Relaxed structures from a DFT study of interstitial Ti in Al3Ti (I4/mmm)

They can include metastable forms and reference structures, such as a clean host or a free molecule. Learned potentials proposed many of the starting structures, and made any amorphous part.

A periodic cell (Al81Ti28), relaxed in r2SCAN:
109
Lattice="-11.474 0 0 0 11.474 0 5.737 -5.737 -12.8422" pbc="T T T"
Ti -1.915 -5.713 -12.814
Ti 5.724 -5.72 -12.826
Al -3.837 -3.825 -12.809
Al 0.013 -3.825 -12.827
Al 3.821 -3.826 -12.824
Ti -1.915 -1.937 -12.814
Ti 5.724 -1.931 -12.826
Al -3.848 -0.022 -12.794
Al 0.021 -0.021 -12.81
Al 3.826 -0.015 -12.841
Ti 5.707 1.912 -12.825
Al -3.847 3.845 -12.794
Al 0.02 3.844 -12.811
Al 3.826 3.839 -12.841
Al -5.74 -3.826 -10.686
Al -1.913 -3.825 -10.694
Al 1.913 -3.826 -10.698
Al -3.825 -1.914 -10.692
Al -0.001 -1.913 -10.704
Al 3.824 -1.916 -10.696
Al -5.738 -0.001 -10.7
Al -1.913 0.001 -10.708
Al 1.913 0 -10.713
Al -3.824 1.911 -10.706
Al -0.003 1.911 -10.718
Al 3.824 1.912 -10.711
Al -5.738 3.824 -10.7
Al -1.913 3.821 -10.708
Al 1.912 3.823 -10.713
Al -3.824 5.736 -10.692
Al -0.001 5.736 -10.704
Al 3.824 5.738 -10.696
Ti -0.03 -3.825 -8.579
Al -5.716 -1.893 -8.595
Al -1.91 -1.898 -8.564
Al 1.89 -1.893 -8.611
Ti -3.811 0.007 -8.561
Ti -0.012 0.017 -8.579
Ti 3.823 0.023 -8.591
Al -5.723 1.911 -8.577
Al -1.915 1.911 -8.58
Al 1.901 1.911 -8.596
Ti -3.811 3.815 -8.56
Ti -0.012 3.806 -8.578
Ti 3.823 3.799 -8.591
Al -5.716 5.715 -8.594
Al -1.91 5.721 -8.564
Al 1.89 5.715 -8.61
Ti -3.798 7.648 -8.56
Ti -7.647 7.648 -8.504
Al -7.658 -1.683 -6.564
Al -7.658 5.505 -6.565
Al 1.678 7.648 -6.571
Al -5.52 7.648 -6.539
Al -3.788 -1.867 -6.401
Al -0.021 -1.86 -6.435
Al -5.7 0.037 -6.431
Al -1.909 0.025 -6.421
Al 1.872 0.042 -6.439
Al -7.652 1.911 -6.432
Al -3.81 1.911 -6.423
Al -0.011 1.911 -6.426
Al -5.699 3.785 -6.431
Al -1.909 3.797 -6.421
Al 1.872 3.78 -6.439
Al -3.788 5.689 -6.401
Al -0.021 5.682 -6.434
Al -1.888 7.648 -6.401
Al -7.669 7.648 -5.439
Ti -1.863 -1.863 -4.281
Al -7.663 0.021 -4.281
Al -3.842 -0.018 -4.28
Al 0.031 0.001 -4.281
Ti -5.733 1.911 -4.281
Ti -1.913 1.911 -4.281
Ti 1.91 1.91 -4.281
Al -7.663 3.8 -4.281
Al -3.842 3.839 -4.281
Al 0.031 3.82 -4.281
Ti -1.862 5.684 -4.281
Ti -9.494 5.806 -4.281
Ti -5.858 5.78 -4.281
Ti -3.806 7.647 -4.283
Al -0.011 7.648 -4.281
Ti -9.493 9.489 -4.281
Ti -5.858 9.515 -4.281
Al -7.669 7.647 -3.123
Al -3.788 5.689 -2.16
Al -1.889 7.648 -2.161
Al -3.788 9.607 -2.161
Al -9.602 0.042 -2.123
Al -5.7 0.037 -2.131
Al -1.91 0.025 -2.141
Al -7.652 1.912 -2.13
Al -3.811 1.911 -2.139
Al -0.012 1.911 -2.136
Al -9.603 3.78 -2.123
Al -5.699 3.785 -2.131
Al -1.909 3.797 -2.141
Al -0.021 5.683 -2.127
Al -0.021 9.614 -2.128
Al -7.658 5.504 -1.998
Al -9.797 7.648 -1.991
Al -5.519 7.648 -2.024
Al -7.659 9.791 -1.997
Ti -7.647 7.648 -0.059
Ti -3.812 0.008 -0.001
Ti -3.811 3.815 -0.001
Ti -3.798 7.649 -0.002

A periodic cell (Al81Ti28), relaxed in r2SCAN:
109
Lattice="-11.474 0 0 0 11.474 0 5.737 -5.737 -12.8422" pbc="T T T"
Al -3.824 -3.809 -12.831
Al -0.021 -3.799 -12.796
Al 3.848 -3.799 -12.796
Ti 1.913 -1.884 -12.818
Al -3.824 0.003 -12.825
Al -0.012 0.002 -12.829
Al 3.839 0.002 -12.829
Ti -5.721 1.901 -12.834
Ti -1.926 1.901 -12.834
Ti 1.913 1.888 -12.815
Al -3.824 3.812 -12.833
Al -0.021 3.806 -12.802
Al 3.847 3.806 -12.802
Ti -5.709 5.738 -12.817
Ti -1.938 5.738 -12.817
Al -5.745 -3.817 -10.701
Al -1.902 -3.817 -10.701
Al 1.913 -3.83 -10.714
Al -3.824 -1.91 -10.711
Al 0.006 -1.908 -10.704
Al 3.82 -1.908 -10.704
Al -5.738 -0.006 -10.693
Al -1.91 -0.006 -10.693
Al 1.913 0.005 -10.705
Al -3.824 1.914 -10.688
Al -0.001 1.914 -10.701
Al 3.827 1.914 -10.701
Al -5.737 3.823 -10.699
Al -1.91 3.823 -10.699
Al 1.913 3.823 -10.711
Al -3.824 5.736 -10.699
Al 0.006 5.734 -10.71
Al 3.821 5.734 -10.71
Al -5.756 -1.938 -8.604
Al -1.891 -1.938 -8.604
Al 1.913 -1.921 -8.587
Ti 0.033 0.005 -8.589
Ti 3.793 0.005 -8.589
Al -5.759 1.936 -8.589
Al -1.888 1.936 -8.589
Al 1.913 1.924 -8.574
Ti 0.018 3.83 -8.568
Ti 3.809 3.83 -8.568
Ti -3.824 3.864 -8.579
Al -5.771 5.726 -8.573
Al -1.876 5.726 -8.573
Al 1.913 5.725 -8.577
Ti -3.823 7.607 -8.588
Ti 0.036 7.629 -8.579
Ti 3.791 7.629 -8.579
Ti -3.824 -0.005 -8.511
Ti -3.824 -2.122 -6.578
Al -5.924 -0.028 -6.572
Al -1.723 -0.028 -6.572
Al -3.824 2.16 -6.553
Al -7.684 -1.948 -6.443
Al 0.037 -1.948 -6.443
Al 1.913 0.008 -6.429
Al -7.665 1.941 -6.427
Al 0.017 1.941 -6.427
Al 1.913 3.823 -6.416
Al -5.781 3.868 -6.425
Al -1.866 3.868 -6.425
Al -7.673 5.733 -6.415
Al 0.026 5.733 -6.415
Al -3.824 5.768 -6.418
Al -5.804 7.599 -6.429
Al -1.843 7.598 -6.429
Al 1.913 7.633 -6.414
Al -3.824 0.032 -5.392
Ti 1.913 -1.913 -4.289
Ti -5.651 -1.829 -4.291
Ti -1.996 -1.829 -4.291
Al -7.654 0.01 -4.301
Al 0.007 0.01 -4.301
Ti -5.661 1.856 -4.269
Ti -1.987 1.856 -4.269
Ti 1.913 1.914 -4.285
Al -7.639 3.809 -4.282
Al -3.824 3.848 -4.275
Al -0.008 3.809 -4.282
Ti -5.749 5.725 -4.271
Ti -1.898 5.725 -4.271
Ti 1.913 5.736 -4.281
Al -3.824 7.646 -4.308
Al -7.64 7.657 -4.285
Al -0.007 7.657 -4.285
Al -3.824 0.006 -3.085
Al -9.561 0.001 -2.144
Al -7.689 1.959 -2.132
Al 0.042 1.959 -2.132
Al -9.561 3.845 -2.145
Al -5.784 3.862 -2.13
Al -1.863 3.862 -2.129
Al -7.668 5.74 -2.146
Al -3.824 5.737 -2.135
Al 0.021 5.74 -2.146
Al -9.561 7.636 -2.148
Al -5.771 7.611 -2.141
Al -1.876 7.611 -2.141
Al -7.68 9.522 -2.144
Al 0.033 9.522 -2.144
Al -5.976 0.014 -1.997
Al -1.671 0.014 -1.997
Al -3.824 2.158 -1.994
Al -3.824 9.325 -1.998
Ti -3.824 0.005 -0.05
Ti -11.458 3.842 0.001
Ti -7.663 3.842 0.001

A periodic cell (Al81Ti28), relaxed in r2SCAN:
109
Lattice="-11.474 0 0 0 11.474 0 5.737 -5.737 -12.8422" pbc="T T T"
Ti -5.72 -5.72 -12.834
Ti -1.93 -5.72 -12.834
Ti 1.912 -5.701 -12.802
Al -3.825 -3.824 -12.828
Al -0.018 -3.824 -12.825
Al 3.842 -3.824 -12.825
Ti -5.72 -1.929 -12.834
Ti -1.93 -1.929 -12.834
Ti 1.912 -1.948 -12.802
Al -3.825 -0.017 -12.825
Al -0.024 -0.023 -12.792
Al 3.848 -0.023 -12.792
Ti -5.701 1.913 -12.802
Ti -1.949 1.913 -12.802
Al -3.825 3.842 -12.825
Al -0.024 3.848 -12.792
Al 3.848 3.848 -12.792
Al -5.739 -3.824 -10.699
Al -1.911 -3.824 -10.7
Al 1.912 -3.824 -10.694
Al -3.825 -1.911 -10.699
Al 0.001 -1.912 -10.698
Al 3.823 -1.912 -10.698
Al -5.738 0.001 -10.698
Al -1.912 0.001 -10.698
Al 1.912 0.002 -10.706
Al -3.825 1.913 -10.694
Al 0.002 1.913 -10.706
Al 3.823 1.912 -10.706
Al -5.738 3.824 -10.698
Al -1.912 3.824 -10.698
Al 1.912 3.823 -10.706
Al -3.825 5.736 -10.7
Al 0.001 5.737 -10.698
Al 3.823 5.737 -10.698
Ti 0.024 -3.824 -8.578
Ti 3.8 -3.824 -8.578
Al -5.76 -1.889 -8.623
Al -1.89 -1.889 -8.623
Al 1.912 -1.896 -8.566
Ti -3.825 0.025 -8.578
Ti 0.019 0.019 -8.57
Ti 3.805 0.019 -8.57
Al -5.753 1.913 -8.566
Al -1.897 1.913 -8.566
Al 1.912 1.912 -8.579
Ti -3.825 3.8 -8.578
Ti 0.019 3.806 -8.571
Ti 3.805 3.806 -8.57
Al -5.76 5.714 -8.623
Al -1.89 5.714 -8.623
Al 1.912 5.721 -8.566
Ti -3.825 7.649 -8.492
Al -3.825 -1.725 -6.596
Al -3.825 5.55 -6.596
Al -5.924 7.649 -6.596
Al -1.726 7.649 -6.596
Al -7.688 -1.873 -6.435
Al 0.038 -1.873 -6.435
Al -5.776 0.039 -6.435
Al -1.874 0.039 -6.435
Al 1.912 0.015 -6.416
Al -7.665 1.912 -6.416
Al -3.825 1.913 -6.427
Al 0.014 1.912 -6.416
Al -5.776 3.786 -6.435
Al -1.874 3.786 -6.435
Al 1.912 3.81 -6.416
Al -7.688 5.698 -6.435
Al 0.038 5.698 -6.435
Al 1.912 7.65 -6.427
Ti -3.825 7.649 -5.279
Ti 1.912 -1.911 -4.282
Al -7.632 -0.018 -4.285
Al -3.825 0.012 -4.287
Al -0.019 -0.018 -4.285
Ti -5.738 1.913 -4.282
Ti -1.912 1.913 -4.282
Ti 1.912 1.913 -4.281
Al -7.632 3.843 -4.285
Al -3.825 3.813 -4.287
Al -0.019 3.843 -4.285
Ti 1.912 5.737 -4.282
Ti -5.66 5.814 -4.272
Ti -1.99 5.814 -4.272
Al -7.661 7.649 -4.287
Al 0.011 7.649 -4.287
Ti -5.66 9.484 -4.272
Ti -1.99 9.485 -4.272
Al -3.825 7.65 -2.943
Al -9.562 0.021 -2.149
Al -5.788 0.047 -2.128
Al -1.862 0.047 -2.128
Al -7.671 1.913 -2.149
Al -3.825 1.913 -2.13
Al 0.021 1.913 -2.148
Al -9.562 3.804 -2.149
Al -5.788 3.778 -2.128
Al -1.862 3.778 -2.128
Al -7.697 5.687 -2.128
Al 0.046 5.686 -2.128
Al -9.562 7.65 -2.13
Al -7.697 9.612 -2.128
Al 0.046 9.613 -2.128
Al -3.825 5.45 -1.983
Al -6.025 7.649 -1.983
Al -1.625 7.65 -1.983
Al -3.825 9.849 -1.983
Ti -3.825 7.649 -0.073

A periodic cell (Al81Ti28), relaxed in r2SCAN:
109
Lattice="-11.474 0 0 0 11.474 0 5.737 -5.737 -12.8422" pbc="T T T"
Al -3.84 -3.811 -12.823
Al 0.015 -3.812 -12.841
Al 3.822 -3.839 -12.84
Ti -1.914 -1.921 -12.836
Ti 5.662 -1.839 -12.838
Al -3.812 0.001 -12.84
Al -3.839 3.808 -12.841
Ti -5.73 5.737 -12.836
Ti -1.914 5.737 -12.836
Al 3.827 -0.004 -11.696
Al -5.694 -3.86 -10.684
Al 1.869 -3.86 -10.696
Al -1.913 -3.843 -10.696
Al -3.791 -1.957 -10.684
Al -0.035 -1.957 -10.696
Al -1.913 -0.001 -10.701
Al -3.791 1.954 -10.696
Al -0.034 1.954 -10.706
Al -1.913 3.841 -10.708
Al -5.693 3.858 -10.696
Al 1.869 3.857 -10.706
Al -3.808 5.736 -10.696
Al -0.017 5.736 -10.708
Al 3.824 5.736 -10.701
Al 3.825 -2.144 -10.563
Al -5.507 -0.002 -10.563
Al 1.682 -0.003 -10.575
Al 3.826 2.141 -10.575
Ti 3.821 0.002 -8.623
Al -1.914 1.924 -8.555
Ti -0.013 3.836 -8.564
Al 1.899 5.737 -8.555
Al -5.719 -1.932 -8.509
Al -1.912 -1.925 -8.539
Al 1.89 -1.935 -8.524
Ti -3.802 -0.007 -8.534
Ti -0.022 0.001 -8.55
Al -5.716 1.933 -8.524
Al 1.89 1.933 -8.542
Ti -7.652 3.845 -8.55
Ti -3.811 3.842 -8.547
Al -5.726 5.735 -8.539
Al -1.912 5.735 -8.534
Ti -7.644 7.625 -8.534
Ti -3.812 7.635 -8.518
Ti -0.019 7.634 -8.547
Al -7.663 -1.903 -6.435
Al -3.826 -1.894 -6.399
Al 0.012 -1.907 -6.428
Al -5.748 0.012 -6.435
Al -1.904 0.011 -6.43
Al 1.913 0.008 -6.439
Al -7.659 1.91 -6.439
Al -3.824 1.91 -6.431
Al 0.006 1.913 -6.432
Al -5.744 3.811 -6.428
Al -1.907 3.816 -6.42
Al 1.91 3.817 -6.432
Al -7.663 5.727 -6.43
Al -3.825 5.723 -6.386
Al 0.007 5.73 -6.42
Al -5.758 7.649 -6.399
Al -1.9 7.648 -6.386
Al 1.913 7.647 -6.431
Ti -9.546 -1.897 -4.291
Ti -5.799 -1.852 -4.294
Ti -1.859 -1.842 -4.307
Al -7.667 0.016 -4.297
Al -3.836 0.001 -4.298
Al 0.03 0.016 -4.294
Ti -9.55 1.899 -4.289
Ti -5.754 1.895 -4.291
Ti -1.91 1.885 -4.306
Al -7.667 3.793 -4.294
Al -3.845 3.791 -4.331
Al 0.031 3.792 -4.321
Ti -9.536 5.733 -4.306
Ti -5.809 5.682 -4.307
Al -7.652 7.659 -4.298
Ti -3.854 7.677 -4.336
Al 0.031 7.668 -4.331
Ti -1.871 5.694 -4.231
Al -1.914 3.585 -2.277
Al -4.057 5.718 -2.311
Al 0.238 5.737 -2.277
Al -1.896 7.88 -2.311
Al -5.778 7.688 -2.181
Al -3.865 9.601 -2.181
Al -9.546 0.006 -2.128
Al -5.759 0.007 -2.134
Al -1.908 0.009 -2.141
Al -7.657 1.894 -2.128
Al -3.87 1.876 -2.143
Al 0.048 1.879 -2.139
Al -9.53 3.775 -2.139
Al -5.777 3.773 -2.147
Al -7.66 5.731 -2.141
Al -9.527 7.692 -2.143
Al -7.658 9.582 -2.134
Al 0.05 9.6 -2.147
Al -1.912 5.735 -1.169
Ti -3.751 3.901 -0.01
Al -5.752 5.734 -0.016
Ti -3.751 7.574 -0.027
Ti -0.078 7.574 -0.01
Ti -7.643 7.653 -0.011
Al -5.723 9.546 -0.016
Al -1.911 9.575 -0.016
Ti -3.83 11.466 -0.011

A periodic cell (Al81Ti28), relaxed in r2SCAN:
109
Lattice="-11.474 0 0 0 11.474 0 5.737 -5.737 -12.8422" pbc="T T T"
Al -3.801 -3.847 -12.775
Al 0.003 -3.838 -12.825
Al 3.804 -3.847 -12.793
Ti -1.888 -1.915 -12.811
Ti 1.89 -1.908 -12.829
Al -3.801 0.021 -12.793
Al 3.808 0.018 -12.811
Ti -5.74 1.936 -12.829
Al -3.81 3.823 -12.825
Ti -5.733 5.714 -12.811
Ti -1.898 5.723 -12.826
Al -5.735 -3.824 -10.695
Al -1.91 -3.825 -10.689
Al 1.913 -3.825 -10.702
Al -3.824 -1.913 -10.695
Al 0.002 -1.913 -10.702
Al 3.829 -1.913 -10.707
Al -5.735 -0.003 -10.707
Al -1.91 -0.001 -10.702
Al 1.914 -0.002 -10.714
Al -3.824 1.912 -10.702
Al 0.002 1.913 -10.708
Al 3.827 1.912 -10.714
Al -5.735 3.824 -10.702
Al -1.908 3.824 -10.697
Al 1.913 3.824 -10.708
Al -3.823 5.735 -10.689
Al 0.002 5.734 -10.696
Al 3.827 5.736 -10.702
Ti -7.629 -3.811 -8.561
Ti -0.003 -3.801 -8.574
Al -5.735 -1.913 -8.562
Al -1.922 -1.912 -8.559
Al 1.927 -1.914 -8.578
Ti -7.635 -0.014 -8.578
Ti -3.838 -0.019 -8.561
Ti 0.004 -0.023 -8.593
Al -5.734 1.899 -8.578
Al -1.932 1.89 -8.61
Al 1.936 1.89 -8.629
Ti -7.625 3.822 -8.593
Ti -3.847 3.829 -8.574
Al -5.736 5.748 -8.559
Al -1.929 5.755 -8.593
Al 1.936 5.758 -8.611
Ti -3.836 -3.812 -8.539
Ti 0.005 3.821 -8.521
Al 0.011 1.685 -6.575
Al -2.129 3.807 -6.563
Al 2.141 3.815 -6.575
Al 0.019 5.955 -6.563
Al -7.639 -1.908 -6.422
Al -3.837 -1.902 -6.384
Al 0.01 -1.902 -6.428
Al -5.74 -0.009 -6.422
Al -1.95 -0.019 -6.433
Al 1.958 -0.029 -6.438
Al -7.62 1.868 -6.438
Al -3.861 1.871 -6.436
Al -5.746 3.816 -6.428
Al -7.629 5.776 -6.433
Al -3.854 5.76 -6.4
Al -5.747 7.663 -6.384
Al -1.934 7.68 -6.401
Al 1.954 7.687 -6.436
Al 0.013 3.813 -5.435
Ti -9.558 -1.908 -4.281
Ti -5.775 -1.874 -4.281
Ti -1.874 -1.858 -4.281
Al -7.676 0.028 -4.281
Al -3.809 0.026 -4.28
Al 0.018 0.005 -4.281
Ti -5.74 1.909 -4.281
Ti -1.833 1.989 -4.281
Ti 1.841 1.985 -4.281
Al -7.653 3.808 -4.28
Al -3.838 3.828 -4.28
Ti -1.783 5.609 -4.28
Ti -5.79 5.7 -4.281
Ti 1.837 5.659 -4.281
Al -7.675 7.635 -4.28
Ti -3.803 7.629 -4.28
Al -0.002 7.664 -4.28
Al 0.013 3.813 -3.126
Al -3.854 5.76 -2.161
Al -5.747 7.663 -2.177
Al -1.934 7.68 -2.161
Al -3.837 9.572 -2.177
Al -9.516 -0.029 -2.123
Al -5.74 -0.009 -2.14
Al -1.95 -0.019 -2.128
Al -7.62 1.867 -2.123
Al -3.861 1.871 -2.125
Al -5.746 3.815 -2.133
Al -7.629 5.776 -2.128
Al -9.52 7.687 -2.125
Al -7.639 9.566 -2.14
Al 0.01 9.571 -2.133
Al 0.011 1.685 -1.986
Al -9.333 3.815 -1.986
Al -2.129 3.807 -1.998
Al 0.019 5.955 -1.998
Ti 0.005 3.821 -0.04
Al -5.736 5.748 -0.003
Ti -7.629 7.663 0
Ti -3.836 7.662 -0.022
Al -5.735 9.561 0
Al -1.922 9.562 -0.002
Ti -3.838 11.455 0
